Relaxed structures from a DFT study of the reaction Be (adatom) + Ga (top layer) → Be (top layer) + Ga (adatom) (incorporation of an adatom) on clean GaN(11-20)

They can include metastable forms and reference structures, such as a clean host or a free molecule. Learned potentials proposed many of the starting structures, and made any amorphous part.

A slab (BeGa40H16N40), relaxed in r2SCAN+rVV10 with the first 32 atoms held:
97
Lattice="11.0051 0 0 0 10.3482 0 0 0 22.5" pbc="T T F"
H 3.844 2.071 6
H 9.347 2.071 6
H 1.658 4.658 6
H 7.161 4.658 6
H 3.844 7.245 6
H 9.347 7.245 6
H 1.658 9.832 6
H 7.161 9.832 6
H 1.394 2.281 6.458
H 6.897 2.281 6.458
H 4.109 4.868 6.458
H 9.611 4.868 6.458
H 1.394 7.455 6.458
H 6.897 7.455 6.458
H 4.109 10.042 6.458
H 9.611 10.042 6.458
Ga 0.917 0 7.284
Ga 6.42 0 7.284
N 0.917 1.949 7.284
N 6.42 1.949 7.284
Ga 4.585 2.587 7.284
Ga 10.088 2.587 7.284
N 4.585 4.536 7.284
N 10.088 4.536 7.284
Ga 0.917 5.174 7.284
Ga 6.42 5.174 7.284
N 0.917 7.123 7.284
N 6.42 7.123 7.284
Ga 4.585 7.761 7.284
Ga 10.088 7.761 7.284
N 4.585 9.71 7.284
N 10.088 9.71 7.284
Ga 3.643 0.028 8.87
Ga 9.159 0.023 8.873
N 3.687 1.973 8.892
N 9.19 1.97 8.887
Ga 1.853 2.614 8.873
Ga 7.365 2.613 8.864
N 1.814 4.56 8.895
N 7.32 4.561 8.888
Ga 3.638 5.2 8.869
Ga 9.158 5.209 8.87
N 3.683 7.146 8.894
N 9.196 7.152 8.891
Ga 1.849 7.788 8.88
Ga 7.368 7.786 8.859
N 1.818 9.734 8.891
N 7.32 9.73 8.891
Ga 6.403 0.035 10.447
N 6.432 1.983 10.45
N 10.08 4.558 10.441
Ga 6.389 5.192 10.438
N 10.087 9.74 10.445
Ga 0.916 0.025 10.471
N 0.946 1.98 10.463
Ga 4.591 2.614 10.46
Ga 10.109 2.61 10.454
N 4.552 4.568 10.469
Ga 0.908 5.206 10.473
N 6.395 7.146 10.45
N 0.959 7.154 10.477
Ga 4.56 7.799 10.468
Ga 10.126 7.789 10.487
N 4.566 9.745 10.466
N 9.174 1.955 12.048
N 7.342 4.553 12.037
N 9.172 7.138 12.015
Ga 7.409 7.797 11.958
Ga 3.653 0.017 12.114
N 3.669 1.967 12.081
Ga 1.841 2.618 12.119
Ga 7.374 2.6 12.075
N 1.814 4.57 12.102
Ga 3.624 5.199 12.111
Ga 9.173 5.212 12.07
N 3.674 7.145 12.124
N 1.85 9.727 12.082
N 7.344 9.723 12.053
Ga 9.196 10.346 12.105
Ga 1.771 7.788 12.186
Ga 0.721 0.13 13.447
Ga 6.281 0.171 13.428
Ga 4.763 2.733 13.438
Ga 10.271 2.707 13.438
Ga 6.264 5.232 13.414
Ga 0.682 5.36 13.482
Ga 4.782 7.908 13.453
N 6.444 1.98 13.638
N 10.042 4.512 13.624
N 10.075 9.737 13.649
N 0.941 1.949 13.658
N 4.58 4.557 13.66
N 6.518 7.102 13.728
N 0.795 7.166 13.684
N 4.632 9.708 13.656
Ga 9.982 7.842 13.858
Be 7.862 7.32 14.511

A slab (BeGa40H16N40), relaxed in r2SCAN+rVV10 with the first 32 atoms held:
97
Lattice="11.0051 0 0 0 10.3482 0 0 0 22.5" pbc="T T F"
H 3.844 2.071 6
H 9.347 2.071 6
H 1.658 4.658 6
H 7.161 4.658 6
H 3.844 7.245 6
H 9.347 7.245 6
H 1.658 9.832 6
H 7.161 9.832 6
H 1.394 2.281 6.458
H 6.897 2.281 6.458
H 4.109 4.868 6.458
H 9.611 4.868 6.458
H 1.394 7.455 6.458
H 6.897 7.455 6.458
H 4.109 10.042 6.458
H 9.611 10.042 6.458
Ga 0.917 0 7.284
Ga 6.42 0 7.284
N 0.917 1.949 7.284
N 6.42 1.949 7.284
Ga 4.585 2.587 7.284
Ga 10.088 2.587 7.284
N 4.585 4.536 7.284
N 10.088 4.536 7.284
Ga 0.917 5.174 7.284
Ga 6.42 5.174 7.284
N 0.917 7.123 7.284
N 6.42 7.123 7.284
Ga 4.585 7.761 7.284
Ga 10.088 7.761 7.284
N 4.585 9.71 7.284
N 10.088 9.71 7.284
Ga 3.65 0.027 8.874
Ga 9.143 0.026 8.864
N 3.689 1.973 8.894
N 9.188 1.973 8.888
Ga 1.864 2.613 8.869
Ga 7.35 2.622 8.87
N 1.819 4.559 8.893
N 7.312 4.565 8.891
Ga 3.653 5.201 8.88
Ga 9.14 5.199 8.86
N 3.684 7.147 8.891
N 9.188 7.143 8.891
Ga 1.86 7.788 8.87
Ga 7.349 7.784 8.873
N 1.816 9.734 8.891
N 7.318 9.73 8.887
N 6.427 1.97 10.441
Ga 10.118 2.605 10.438
N 6.421 7.152 10.444
Ga 10.104 7.796 10.447
N 10.076 9.743 10.449
Ga 0.912 0.026 10.461
Ga 6.398 0.022 10.454
N 0.951 1.98 10.469
Ga 4.594 2.618 10.473
N 4.543 4.566 10.477
N 10.112 4.559 10.45
Ga 0.943 5.212 10.469
Ga 6.382 5.202 10.488
N 0.937 7.158 10.465
Ga 4.586 7.786 10.471
N 4.557 9.74 10.463
N 9.166 1.965 12.037
N 7.335 4.55 12.016
Ga 9.098 5.209 11.959
N 7.333 9.714 12.047
Ga 3.662 0.03 12.12
Ga 9.133 0.012 12.075
N 3.689 1.982 12.101
Ga 1.878 2.611 12.111
Ga 7.335 2.624 12.071
N 1.829 4.558 12.123
N 3.652 7.139 12.082
N 9.164 7.135 12.053
Ga 1.849 7.777 12.114
Ga 7.312 7.758 12.105
N 1.833 9.727 12.08
Ga 3.732 5.2 12.187
Ga 0.74 0.144 13.438
Ga 6.237 0.118 13.437
Ga 10.244 2.644 13.415
Ga 4.782 7.889 13.447
Ga 10.226 7.93 13.428
Ga 4.821 2.772 13.482
Ga 0.721 5.319 13.454
N 6.466 1.923 13.624
N 6.433 7.149 13.649
N 10.064 9.739 13.637
N 0.923 1.968 13.659
N 9.991 4.514 13.728
N 4.708 4.578 13.684
N 0.871 7.12 13.656
N 4.561 9.708 13.658
Ga 6.527 5.254 13.859
Be 8.647 4.731 14.512

A slab (BeGa40H16N40), relaxed in r2SCAN+rVV10 with the first 32 atoms held:
97
Lattice="11.0051 0 0 0 10.3482 0 0 0 22.5" pbc="T T F"
H 3.844 2.071 6
H 9.347 2.071 6
H 1.658 4.658 6
H 7.161 4.658 6
H 3.844 7.245 6
H 9.347 7.245 6
H 1.658 9.832 6
H 7.161 9.832 6
H 1.394 2.281 6.458
H 6.897 2.281 6.458
H 4.109 4.868 6.458
H 9.611 4.868 6.458
H 1.394 7.455 6.458
H 6.897 7.455 6.458
H 4.109 10.042 6.458
H 9.611 10.042 6.458
Ga 0.917 0 7.284
Ga 6.42 0 7.284
N 0.917 1.949 7.284
N 6.42 1.949 7.284
Ga 4.585 2.587 7.284
Ga 10.088 2.587 7.284
N 4.585 4.536 7.284
N 10.088 4.536 7.284
Ga 0.917 5.174 7.284
Ga 6.42 5.174 7.284
N 0.917 7.123 7.284
N 6.42 7.123 7.284
Ga 4.585 7.761 7.284
Ga 10.088 7.761 7.284
N 4.585 9.71 7.284
N 10.088 9.71 7.284
Ga 3.647 0.022 8.876
Ga 9.149 0.025 8.87
N 3.685 1.972 8.893
N 9.188 1.972 8.89
Ga 1.855 2.612 8.871
Ga 7.358 2.612 8.869
N 1.817 4.559 8.896
N 7.317 4.557 8.889
Ga 3.646 5.211 8.866
Ga 9.147 5.205 8.865
N 9.185 7.147 8.885
N 3.696 7.151 8.895
Ga 1.862 7.785 8.872
Ga 7.354 7.79 8.868
N 1.815 9.733 8.891
N 7.318 9.736 8.89
Ga 6.405 5.216 10.444
N 6.434 7.156 10.447
Ga 0.907 0.023 10.463
Ga 6.402 0.027 10.457
N 0.934 1.978 10.46
N 6.434 1.979 10.453
Ga 4.597 2.596 10.463
Ga 10.098 2.612 10.457
N 4.572 4.552 10.47
N 10.063 4.563 10.455
Ga 0.893 5.208 10.455
N 0.927 7.154 10.453
Ga 4.596 7.802 10.499
Ga 10.096 7.79 10.454
N 10.071 9.743 10.457
N 4.565 9.754 10.467
Ga 3.618 5.251 12.012
Ga 9.149 0.02 12.097
N 3.668 1.968 12.092
N 9.166 1.966 12.067
Ga 1.844 2.597 12.102
Ga 7.344 2.582 12.097
N 1.831 4.546 12.078
N 7.315 4.53 12.055
Ga 9.141 5.201 12.086
N 9.152 7.144 12.05
N 3.674 7.158 12.056
Ga 1.864 7.778 12.1
Ga 7.32 7.807 12.097
N 1.831 9.73 12.075
N 7.33 9.747 12.065
Ga 3.668 10.32 12.146
Ga 0.733 0.14 13.448
Ga 10.26 2.728 13.441
Ga 0.704 5.326 13.43
Ga 6.336 5.384 13.418
Ga 10.241 7.91 13.427
Ga 6.203 0.094 13.452
Ga 4.753 2.692 13.465
N 6.416 1.936 13.649
N 10.049 4.538 13.639
N 0.902 7.129 13.631
N 6.439 7.174 13.634
N 10.065 9.721 13.648
N 0.925 1.956 13.657
N 4.566 4.562 13.73
N 4.558 9.667 13.693
Ga 4.572 7.777 13.87
Be 4.077 5.732 14.641

A slab (BeGa40H16N40), relaxed in r2SCAN+rVV10 with the first 32 atoms held:
97
Lattice="11.0051 0 0 0 10.3482 0 0 0 22.5" pbc="T T F"
H 3.844 2.071 6
H 9.347 2.071 6
H 1.658 4.658 6
H 7.161 4.658 6
H 3.844 7.245 6
H 9.347 7.245 6
H 1.658 9.832 6
H 7.161 9.832 6
H 1.394 2.281 6.458
H 6.897 2.281 6.458
H 4.109 4.868 6.458
H 9.611 4.868 6.458
H 1.394 7.455 6.458
H 6.897 7.455 6.458
H 4.109 10.042 6.458
H 9.611 10.042 6.458
Ga 0.917 0 7.284
Ga 6.42 0 7.284
N 0.917 1.949 7.284
N 6.42 1.949 7.284
Ga 4.585 2.587 7.284
Ga 10.088 2.587 7.284
N 4.585 4.536 7.284
N 10.088 4.536 7.284
Ga 0.917 5.174 7.284
Ga 6.42 5.174 7.284
N 0.917 7.123 7.284
N 6.42 7.123 7.284
Ga 4.585 7.761 7.284
Ga 10.088 7.761 7.284
N 4.585 9.71 7.284
N 10.088 9.71 7.284
Ga 3.647 0.025 8.869
Ga 9.15 0.025 8.871
N 3.689 1.97 8.889
N 9.188 1.972 8.895
Ga 1.858 2.617 8.865
Ga 7.359 2.624 8.867
N 1.82 4.56 8.885
N 7.309 4.563 8.895
Ga 3.651 5.203 8.868
Ga 9.143 5.198 8.873
N 3.687 7.148 8.89
N 9.19 7.146 8.891
Ga 1.856 7.786 8.87
Ga 7.358 7.782 8.876
N 1.817 9.733 8.89
N 7.32 9.733 8.893
Ga 4.601 2.628 10.445
N 4.571 4.568 10.446
Ga 0.907 0.024 10.458
Ga 6.409 0.008 10.464
N 0.942 1.976 10.455
N 6.433 1.964 10.47
Ga 10.112 2.62 10.455
N 10.078 4.566 10.452
Ga 0.909 5.202 10.455
Ga 6.409 5.214 10.5
N 0.934 7.155 10.456
N 6.44 7.166 10.466
Ga 4.603 7.787 10.458
Ga 10.098 7.783 10.463
N 4.571 9.739 10.453
N 10.072 9.738 10.459
Ga 7.387 2.662 12.012
N 1.853 4.555 12.049
Ga 9.161 0.009 12.102
N 3.69 1.941 12.055
N 9.174 1.958 12.077
Ga 1.864 2.613 12.086
N 7.331 4.569 12.057
Ga 3.685 5.218 12.098
Ga 9.142 5.19 12.1
N 9.174 7.141 12.075
N 3.674 7.158 12.064
Ga 7.337 7.731 12.146
Ga 1.856 7.78 12.097
N 1.839 9.726 12.067
N 7.337 9.726 12.091
Ga 3.661 10.341 12.098
Ga 0.745 0.139 13.441
Ga 10.301 2.737 13.43
Ga 4.67 2.794 13.418
Ga 0.765 5.321 13.427
Ga 10.272 7.899 13.449
Ga 6.253 0.102 13.466
Ga 4.802 7.853 13.453
N 0.955 1.949 13.638
N 10.105 4.541 13.63
N 4.568 4.584 13.634
N 0.94 7.132 13.648
N 4.59 9.694 13.648
N 6.438 1.972 13.73
N 6.447 7.078 13.693
N 10.08 9.715 13.656
Ga 6.434 5.188 13.872
Be 6.927 3.143 14.641

A slab (BeGa40H16N40), relaxed in r2SCAN+rVV10 with the first 32 atoms held:
97
Lattice="11.0051 0 0 0 10.3482 0 0 0 22.5" pbc="T T F"
H 3.844 2.071 6
H 9.347 2.071 6
H 1.658 4.658 6
H 7.161 4.658 6
H 3.844 7.245 6
H 9.347 7.245 6
H 1.658 9.832 6
H 7.161 9.832 6
H 1.394 2.281 6.458
H 6.897 2.281 6.458
H 4.109 4.868 6.458
H 9.611 4.868 6.458
H 1.394 7.455 6.458
H 6.897 7.455 6.458
H 4.109 10.042 6.458
H 9.611 10.042 6.458
Ga 0.917 0 7.284
Ga 6.42 0 7.284
N 0.917 1.949 7.284
N 6.42 1.949 7.284
Ga 4.585 2.587 7.284
Ga 10.088 2.587 7.284
N 4.585 4.536 7.284
N 10.088 4.536 7.284
Ga 0.917 5.174 7.284
Ga 6.42 5.174 7.284
N 0.917 7.123 7.284
N 6.42 7.123 7.284
Ga 4.585 7.761 7.284
Ga 10.088 7.761 7.284
N 4.585 9.71 7.284
N 10.088 9.71 7.284
Ga 3.645 0.029 8.87
Ga 9.141 0.019 8.871
N 3.69 1.978 8.894
N 9.19 1.966 8.888
Ga 1.862 2.618 8.867
Ga 7.36 2.606 8.862
N 1.837 4.564 8.887
N 7.326 4.553 8.869
Ga 3.658 5.22 8.873
Ga 9.156 5.2 8.86
N 9.174 7.142 8.888
N 3.695 7.162 8.902
Ga 1.858 7.791 8.87
Ga 7.342 7.781 8.894
N 1.81 9.738 8.893
N 7.311 9.724 8.898
N 6.427 1.939 10.428
Ga 10.114 2.601 10.449
N 10.123 4.555 10.419
Ga 6.41 5.218 10.414
N 0.901 7.158 10.441
Ga 0.89 0.031 10.458
N 0.947 1.985 10.458
Ga 4.603 2.626 10.458
N 4.583 4.579 10.478
Ga 0.941 5.212 10.454
N 6.42 7.157 10.502
Ga 4.574 7.809 10.526
Ga 10.064 7.787 10.464
N 10.052 9.734 10.462
N 4.55 9.762 10.467
Ga 6.392 10.337 10.472
N 7.463 4.441 11.873
Ga 7.38 2.52 12.024
Ga 9.228 5.198 12.029
Ga 3.638 0.061 12.093
N 9.193 1.918 12.055
N 3.679 2.036 12.085
Ga 1.851 2.632 12.104
N 1.875 4.577 12.092
Ga 3.684 5.295 12.092
N 9.119 7.139 12.081
N 3.642 7.212 12.083
Ga 1.829 7.792 12.064
N 1.819 9.749 12.063
N 7.286 9.689 12.133
Ga 9.128 10.322 12.115
Ga 7.242 7.722 12.233
Ga 6.608 5.088 13.35
Ga 0.723 0.15 13.441
Ga 10.264 2.722 13.427
Ga 0.743 5.334 13.444
Ga 10.24 7.897 13.445
Ga 6.178 0.172 13.461
Ga 4.757 2.786 13.473
N 0.931 1.962 13.65
N 6.436 2.007 13.616
N 10.078 4.538 13.613
N 0.912 7.146 13.633
N 4.729 4.656 13.697
N 10.064 9.709 13.661
N 4.483 9.863 13.694
N 6.399 6.864 13.751
Ga 4.146 8.073 14.028
Be 5 6.199 14.347

A slab (BeGa40H16N40), relaxed in r2SCAN+rVV10 with the first 32 atoms held:
97
Lattice="11.0051 0 0 0 10.3482 0 0 0 22.5" pbc="T T F"
H 3.844 2.071 6
H 9.347 2.071 6
H 1.658 4.658 6
H 7.161 4.658 6
H 3.844 7.245 6
H 9.347 7.245 6
H 1.658 9.832 6
H 7.161 9.832 6
H 1.394 2.281 6.458
H 6.897 2.281 6.458
H 4.109 4.868 6.458
H 9.611 4.868 6.458
H 1.394 7.455 6.458
H 6.897 7.455 6.458
H 4.109 10.042 6.458
H 9.611 10.042 6.458
Ga 0.917 0 7.284
Ga 6.42 0 7.284
N 0.917 1.949 7.284
N 6.42 1.949 7.284
Ga 4.585 2.587 7.284
Ga 10.088 2.587 7.284
N 4.585 4.536 7.284
N 10.088 4.536 7.284
Ga 0.917 5.174 7.284
Ga 6.42 5.174 7.284
N 0.917 7.123 7.284
N 6.42 7.123 7.284
Ga 4.585 7.761 7.284
Ga 10.088 7.761 7.284
N 4.585 9.71 7.284
N 10.088 9.71 7.284
Ga 3.647 0.04 8.865
Ga 9.15 0.029 8.867
N 3.693 1.984 8.904
N 9.186 1.973 8.889
Ga 1.858 2.611 8.875
Ga 7.354 2.612 8.873
N 1.814 4.558 8.894
N 7.315 4.559 8.893
Ga 3.646 5.193 8.876
Ga 9.147 5.2 8.868
N 3.687 7.139 8.887
N 9.189 7.145 8.889
Ga 1.858 7.788 8.869
Ga 7.36 7.789 8.865
N 1.819 9.734 8.89
N 7.321 9.733 8.885
Ga 6.406 0.038 10.446
N 6.436 7.149 10.449
Ga 4.601 7.798 10.444
N 4.573 9.741 10.442
Ga 0.905 0.034 10.456
N 0.93 1.983 10.461
N 6.431 1.983 10.453
Ga 4.594 2.604 10.515
Ga 10.091 2.611 10.462
N 4.564 4.565 10.486
N 10.062 4.564 10.459
Ga 0.898 5.197 10.46
Ga 6.4 5.202 10.455
N 0.935 7.149 10.454
Ga 10.105 7.79 10.453
N 10.075 9.741 10.45
N 3.667 7.165 12.049
N 7.353 9.721 12.03
Ga 3.649 0.013 12.075
Ga 9.158 0.031 12.087
N 3.676 1.952 12.094
N 9.142 1.976 12.064
Ga 1.864 2.594 12.112
Ga 7.296 2.593 12.124
N 7.307 4.549 12.081
N 1.833 4.55 12.079
Ga 3.635 5.225 12.076
Ga 9.141 5.187 12.094
N 9.176 7.131 12.058
Ga 1.844 7.787 12.096
Ga 7.369 7.792 12.073
N 1.826 9.727 12.068
Ga 0.729 0.147 13.442
Ga 6.288 0.103 13.43
Ga 10.244 2.728 13.434
Ga 0.713 5.317 13.436
Ga 6.282 5.378 13.434
Ga 4.765 7.911 13.435
Ga 10.262 7.906 13.437
N 6.405 1.912 13.638
N 0.904 1.956 13.642
N 10.053 4.541 13.648
N 0.926 7.125 13.646
N 6.464 7.185 13.646
N 4.582 9.726 13.633
N 10.065 9.715 13.64
N 4.548 4.777 13.718
Ga 4.57 2.332 13.83
Be 3.944 4.049 14.865

A slab (BeGa40H16N40), relaxed in r2SCAN+rVV10 with the first 32 atoms held:
97
Lattice="11.0051 0 0 0 10.3482 0 0 0 22.5" pbc="T T F"
H 3.844 2.071 6
H 9.347 2.071 6
H 1.658 4.658 6
H 7.161 4.658 6
H 3.844 7.245 6
H 9.347 7.245 6
H 1.658 9.832 6
H 7.161 9.832 6
H 1.394 2.281 6.458
H 6.897 2.281 6.458
H 4.109 4.868 6.458
H 9.611 4.868 6.458
H 1.394 7.455 6.458
H 6.897 7.455 6.458
H 4.109 10.042 6.458
H 9.611 10.042 6.458
Ga 0.917 0 7.284
Ga 6.42 0 7.284
N 0.917 1.949 7.284
N 6.42 1.949 7.284
Ga 4.585 2.587 7.284
Ga 10.088 2.587 7.284
N 4.585 4.536 7.284
N 10.088 4.536 7.284
Ga 0.917 5.174 7.284
Ga 6.42 5.174 7.284
N 0.917 7.123 7.284
N 6.42 7.123 7.284
Ga 4.585 7.761 7.284
Ga 10.088 7.761 7.284
N 4.585 9.71 7.284
N 10.088 9.71 7.284
Ga 3.648 0.024 8.868
Ga 9.146 0.03 8.865
N 3.686 1.972 8.885
N 9.18 1.975 8.886
Ga 1.854 2.612 8.868
Ga 7.352 2.627 8.873
N 1.825 4.556 8.886
N 7.296 4.572 8.918
Ga 3.657 5.193 8.893
Ga 9.132 5.202 8.862
N 3.693 7.137 8.895
N 9.191 7.148 8.887
Ga 1.864 7.785 8.867
Ga 7.359 7.788 8.863
N 1.82 9.73 8.886
N 7.318 9.735 8.886
Ga 6.408 0.044 10.447
N 0.921 1.972 10.445
Ga 4.599 2.609 10.45
N 10.069 4.562 10.433
Ga 0.897 5.205 10.439
N 6.441 7.156 10.446
Ga 10.117 7.797 10.445
N 4.573 9.726 10.447
N 10.074 9.746 10.448
Ga 0.905 0.023 10.452
N 6.437 1.996 10.464
Ga 10.09 2.613 10.453
N 4.565 4.56 10.523
Ga 6.409 5.212 10.537
N 0.948 7.154 10.455
Ga 4.605 7.773 10.464
N 3.633 1.932 12.015
N 1.789 4.551 12.04
N 9.194 7.143 12.044
Ga 7.381 7.807 12.047
N 7.353 9.751 12.034
Ga 9.161 0.037 12.09
N 9.159 1.982 12.073
Ga 1.828 2.608 12.081
Ga 7.339 2.643 12.124
N 7.343 4.591 12.137
Ga 3.616 5.166 12.148
Ga 9.174 5.195 12.06
N 3.69 7.105 12.098
Ga 1.864 7.765 12.11
N 1.828 9.711 12.064
Ga 3.646 10.337 12.08
Ga 0.736 0.144 13.435
Ga 6.246 0.118 13.415
Ga 4.677 2.627 13.426
Ga 10.259 2.741 13.444
Ga 0.727 5.314 13.442
Ga 4.833 7.884 13.425
Ga 10.272 7.909 13.43
N 6.378 1.938 13.627
N 0.922 1.956 13.638
N 6.534 7.218 13.624
N 4.575 9.694 13.626
N 10.072 9.719 13.64
N 10.053 4.555 13.652
N 0.931 7.123 13.655
N 4.176 4.379 13.82
Ga 6.765 5.385 13.863
Be 5.131 4.599 14.936

A slab (BeGa40H16N40), relaxed in r2SCAN+rVV10 with the first 32 atoms held:
97
Lattice="11.0051 0 0 0 10.3482 0 0 0 22.5" pbc="T T F"
H 3.844 2.071 6
H 9.347 2.071 6
H 1.658 4.658 6
H 7.161 4.658 6
H 3.844 7.245 6
H 9.347 7.245 6
H 1.658 9.832 6
H 7.161 9.832 6
H 1.394 2.281 6.458
H 6.897 2.281 6.458
H 4.109 4.868 6.458
H 9.611 4.868 6.458
H 1.394 7.455 6.458
H 6.897 7.455 6.458
H 4.109 10.042 6.458
H 9.611 10.042 6.458
Ga 0.917 0 7.284
Ga 6.42 0 7.284
N 0.917 1.949 7.284
N 6.42 1.949 7.284
Ga 4.585 2.587 7.284
Ga 10.088 2.587 7.284
N 4.585 4.536 7.284
N 10.088 4.536 7.284
Ga 0.917 5.174 7.284
Ga 6.42 5.174 7.284
N 0.917 7.123 7.284
N 6.42 7.123 7.284
Ga 4.585 7.761 7.284
Ga 10.088 7.761 7.284
N 4.585 9.71 7.284
N 10.088 9.71 7.284
Ga 3.646 0.027 8.863
Ga 9.141 0.023 8.867
N 3.687 1.974 8.886
N 9.185 1.969 8.886
Ga 1.859 2.617 8.865
Ga 7.357 2.611 8.868
N 1.825 4.562 8.886
N 7.319 4.559 8.885
Ga 3.653 5.214 8.873
Ga 9.151 5.199 8.868
N 9.181 7.143 8.886
N 3.709 7.159 8.918
Ga 1.873 7.789 8.862
Ga 7.348 7.78 8.893
N 1.814 9.735 8.887
N 7.312 9.724 8.895
Ga 0.888 0.036 10.445
N 0.932 1.985 10.448
N 6.432 1.965 10.448
Ga 4.597 2.631 10.447
N 10.085 4.559 10.445
N 0.936 7.149 10.433
Ga 10.108 7.792 10.44
N 4.564 9.743 10.446
Ga 6.4 0.012 10.464
Ga 10.1 2.61 10.452
N 4.568 4.583 10.464
Ga 0.915 5.2 10.453
Ga 6.406 5.196 10.45
N 6.44 7.147 10.523
Ga 4.596 7.799 10.537
N 10.057 9.741 10.455
Ga 3.624 0.046 12.047
N 3.653 1.989 12.034
N 7.372 4.519 12.015
N 9.216 7.138 12.041
N 1.811 9.73 12.044
Ga 9.141 0.004 12.11
N 9.177 1.95 12.064
Ga 1.844 2.624 12.09
Ga 7.359 2.576 12.08
N 1.846 4.569 12.073
Ga 3.666 5.23 12.124
Ga 9.177 5.195 12.081
N 3.663 7.178 12.137
Ga 1.831 7.782 12.06
Ga 7.389 7.753 12.147
N 7.315 9.692 12.098
Ga 0.734 0.148 13.43
Ga 6.172 0.123 13.425
Ga 4.76 2.705 13.415
Ga 10.27 2.731 13.435
Ga 6.327 5.215 13.425
Ga 0.745 5.328 13.445
Ga 10.277 7.901 13.442
N 6.43 1.933 13.626
N 0.933 1.958 13.64
N 4.627 4.525 13.627
N 10.083 4.543 13.638
N 4.472 9.804 13.623
N 0.952 7.142 13.652
N 10.073 9.711 13.655
N 6.826 6.968 13.819
Ga 4.243 7.971 13.862
Be 5.875 7.186 14.938

A slab (BeGa40H16N40), relaxed in r2SCAN+rVV10 with the first 32 atoms held:
97
Lattice="11.0051 0 0 0 10.3482 0 0 0 22.5" pbc="T T F"
H 3.844 2.071 6
H 9.347 2.071 6
H 1.658 4.658 6
H 7.161 4.658 6
H 3.844 7.245 6
H 9.347 7.245 6
H 1.658 9.832 6
H 7.161 9.832 6
H 1.394 2.281 6.458
H 6.897 2.281 6.458
H 4.109 4.868 6.458
H 9.611 4.868 6.458
H 1.394 7.455 6.458
H 6.897 7.455 6.458
H 4.109 10.042 6.458
H 9.611 10.042 6.458
Ga 0.917 0 7.284
Ga 6.42 0 7.284
N 0.917 1.949 7.284
N 6.42 1.949 7.284
Ga 4.585 2.587 7.284
Ga 10.088 2.587 7.284
N 4.585 4.536 7.284
N 10.088 4.536 7.284
Ga 0.917 5.174 7.284
Ga 6.42 5.174 7.284
N 0.917 7.123 7.284
N 6.42 7.123 7.284
Ga 4.585 7.761 7.284
Ga 10.088 7.761 7.284
N 4.585 9.71 7.284
N 10.088 9.71 7.284
Ga 3.646 0.029 8.873
Ga 9.155 0.028 8.873
N 3.687 1.97 8.893
N 9.194 1.973 8.893
Ga 1.857 2.614 8.873
Ga 7.36 2.615 8.872
N 1.809 4.56 8.891
N 7.321 4.56 8.888
Ga 3.642 5.198 8.863
Ga 9.151 5.2 8.873
N 3.681 7.147 8.883
N 9.195 7.149 8.9
Ga 1.854 7.788 8.871
Ga 7.364 7.789 8.857
N 1.816 9.734 8.894
N 7.321 9.734 8.893
N 4.558 4.556 10.429
N 6.417 7.142 10.429
Ga 4.585 7.799 10.444
Ga 0.916 0.033 10.468
Ga 6.407 0.039 10.457
N 0.945 1.983 10.469
N 6.442 1.983 10.462
Ga 4.597 2.609 10.469
Ga 10.107 2.617 10.462
N 10.071 4.568 10.463
Ga 0.909 5.2 10.469
Ga 6.397 5.177 10.465
N 0.947 7.154 10.467
Ga 10.121 7.793 10.469
N 4.569 9.747 10.465
N 10.08 9.744 10.461
Ga 7.362 7.764 11.991
Ga 3.671 0.013 12.133
Ga 9.155 0.025 12.097
N 3.697 1.967 12.11
N 9.166 1.975 12.067
Ga 1.873 2.61 12.117
Ga 7.352 2.652 12.11
N 1.845 4.556 12.08
N 7.285 4.594 12.098
Ga 3.682 5.187 12.095
Ga 9.113 5.183 12.09
N 3.677 7.136 12.054
N 9.179 7.142 12.072
Ga 1.854 7.786 12.116
N 1.846 9.733 12.086
N 7.34 9.702 12.066
Be 6.212 5.266 13.204
Ga 6.242 0.15 13.428
Ga 0.735 0.157 13.445
Ga 10.26 2.74 13.443
Ga 4.833 2.829 13.438
Ga 0.726 5.323 13.435
Ga 4.797 7.81 13.424
N 4.764 4.642 13.531
Ga 10.246 7.898 13.533
N 6.449 1.941 13.647
N 10.054 4.554 13.647
N 6.467 6.924 13.573
N 4.629 9.622 13.648
N 10.074 9.73 13.646
N 0.926 1.967 13.656
N 0.927 7.131 13.654
Ga 7.916 7.087 14.809
